Relaxed crystal structures

Tl2Ru2O7 (Fd-3m), relaxed in PBEsol:
{"group": "Fd-3m", "origin": 2, "cell": {"a": 10.218}, "sites": [["Tl", "16d", 0.5, 0.5, 0.5], ["Ru", "16c", 0, 0, 0], ["O", "48f", 0.3202, 0.125, 0.125], ["O", "8b", 0.375, 0.375, 0.375]]}

Tl12Ru12O41 (I-4m2), relaxed in r2SCAN:
{"group": "I-4m2", "cell": {"a": 7.228, "c": 30.771}, "sites": [["Tl", "8i", 0.2368, 0, 0.04], ["Tl", "8i", 0.2501, 0, 0.376], ["Tl", "8i", 0.2502, 0, 0.708], ["Ru", "8i", 0.2504, 0, 0.2087], ["Ru", "8i", 0.2504, 0, 0.5419], ["Ru", "8i", 0.2507, 0, 0.8742], ["O", "4e", 0, 0, 0.3347], ["O", "2c", 0, 0.5, 0.25], ["O", "4f", 0, 0.5, 0.9138], ["O", "4e", 0, 0, 0.1065], ["O", "4e", 0, 0, 0.2338], ["O", "4e", 0, 0, 0.4318], ["O", "16j", 0.1998, 0.2045, 0.1679], ["O", "8g", 0.3105, 0.3105, 0], ["O", "4f", 0, 0.5, 0.0216], ["O", "4f", 0, 0.5, 0.1514], ["O", "4f", 0, 0.5, 0.6844], ["O", "16j", 0.1984, 0.3059, 0.0849], ["O", "8h", 0.2998, 0.7998, 0.25]]}

Pb3Ru4O13 (Pmma), relaxed in r2SCAN:
{"group": "Pmma", "cell": {"a": 7.263, "b": 7.214, "c": 10.19}, "sites": [["Pb", "2c", 0, 0, 0.5], ["Pb", "4k", 0.25, 0.2584, 0.7708], ["Ru", "2a", 0, 0, 0], ["Ru", "2d", 0, 0.5, 0.5], ["Ru", "4k", 0.25, 0.2519, 0.2487], ["O", "2e", 0.25, 0, 0.647], ["O", "2e", 0.25, 0, 0.9277], ["O", "2e", 0.25, 0, 0.3273], ["O", "2f", 0.25, 0.5, 0.5621], ["O", "2f", 0.25, 0.5, 0.1985], ["O", "8l", 0.0585, 0.1874, 0.1274], ["O", "8l", 0.5504, 0.702, 0.6237]]}

Tl12Ru12O41 (Imm2), relaxed in r2SCAN:
{"group": "Imm2", "cell": {"a": 7.251, "b": 21.668, "c": 10.232}, "sites": [["Tl", "4c", 0.237, 0, 0.12], ["Tl", "8e", 0.2507, 0.3343, 0.1273], ["Tl", "4d", 0, 0.0786, 0.8848], ["Tl", "4d", 0, 0.2502, 0.8743], ["Tl", "4d", 0, 0.4171, 0.8756], ["Ru", "4c", 0.2507, 0, 0.6248], ["Ru", "8e", 0.2496, 0.3321, 0.6265], ["Ru", "4d", 0, 0.0841, 0.3763], ["Ru", "4d", 0, 0.2498, 0.3763], ["Ru", "4d", 0, 0.416, 0.3755], ["O", "4d", 0, 0.333, 0.0001], ["O", "4d", 0, 0.1685, 0.7504], ["O", "2b", 0, 0.5, 0.7575], ["O", "2a", 0, 0, 0.3215], ["O", "2a", 0, 0, 0.6781], ["O", "4d", 0, 0.3329, 0.2969], ["O", "4d", 0, 0.3317, 0.7061], ["O", "8e", 0.205, 0.0686, 0.5001], ["O", "8e", 0.1987, 0.2642, 0.5041], ["O", "8e", 0.1873, 0.393, 0.4983], ["O", "4d", 0, 0.1688, 0.0554], ["O", "4d", 0, 0.1666, 0.453], ["O", "2b", 0, 0.5, 0.0513], ["O", "2b", 0, 0.5, 0.4343], ["O", "8e", 0.194, 0.1048, 0.2538], ["O", "8e", 0.2007, 0.2349, 0.2511], ["O", "8e", 0.1956, 0.4331, 0.2475]]}

Tl12Ru12O41 (P3m1), relaxed in r2SCAN:
{"group": "P3m1", "cell": {"a": 7.242, "c": 17.685}, "sites": [["Tl", "1a", 0, 0, 0.118], ["Tl", "1c", "2/3", "1/3", 0.4579], ["Tl", "1b", "1/3", "2/3", 0.7932], ["Tl", "3d", 0.1601, 0.8399, 0.9597], ["Tl", "3d", 0.8335, 0.1665, 0.2903], ["Tl", "3d", 0.5, 0.5, 0.6251], ["Ru", "1a", 0, 0, 0.625], ["Ru", "1c", "2/3", "1/3", 0.9586], ["Ru", "1b", "1/3", "2/3", 0.293], ["Ru", "3d", 0.1666, 0.8334, 0.4587], ["Ru", "3d", 0.8331, 0.1669, 0.7905], ["Ru", "3d", 0.5003, 0.4997, 0.1261], ["O", "1c", "2/3", "1/3", 0.3355], ["O", "1b", "1/3", "2/3", 0.6732], ["O", "1a", 0, 0, 0.2532], ["O", "1c", "2/3", "1/3", 0.5799], ["O", "1b", "1/3", "2/3", 0.9097], ["O", "3d", 0.1336, 0.8664, 0.5669], ["O", "3d", 0.7935, 0.2065, 0.8958], ["O", "3d", 0.4689, 0.5311, 0.236], ["O", "3d", 0.8668, 0.1332, 0.4335], ["O", "3d", 0.5351, 0.4649, 0.763], ["O", "3d", 0.2055, 0.7945, 0.1066], ["O", "3d", 0.1286, 0.8714, 0.8117], ["O", "3d", 0.7978, 0.2022, 0.1523], ["O", "3d", 0.4656, 0.5344, 0.4847], ["O", "3d", 0.8651, 0.1349, 0.6812], ["O", "3d", 0.539, 0.461, 0.0206], ["O", "3d", 0.2008, 0.7992, 0.351]]}
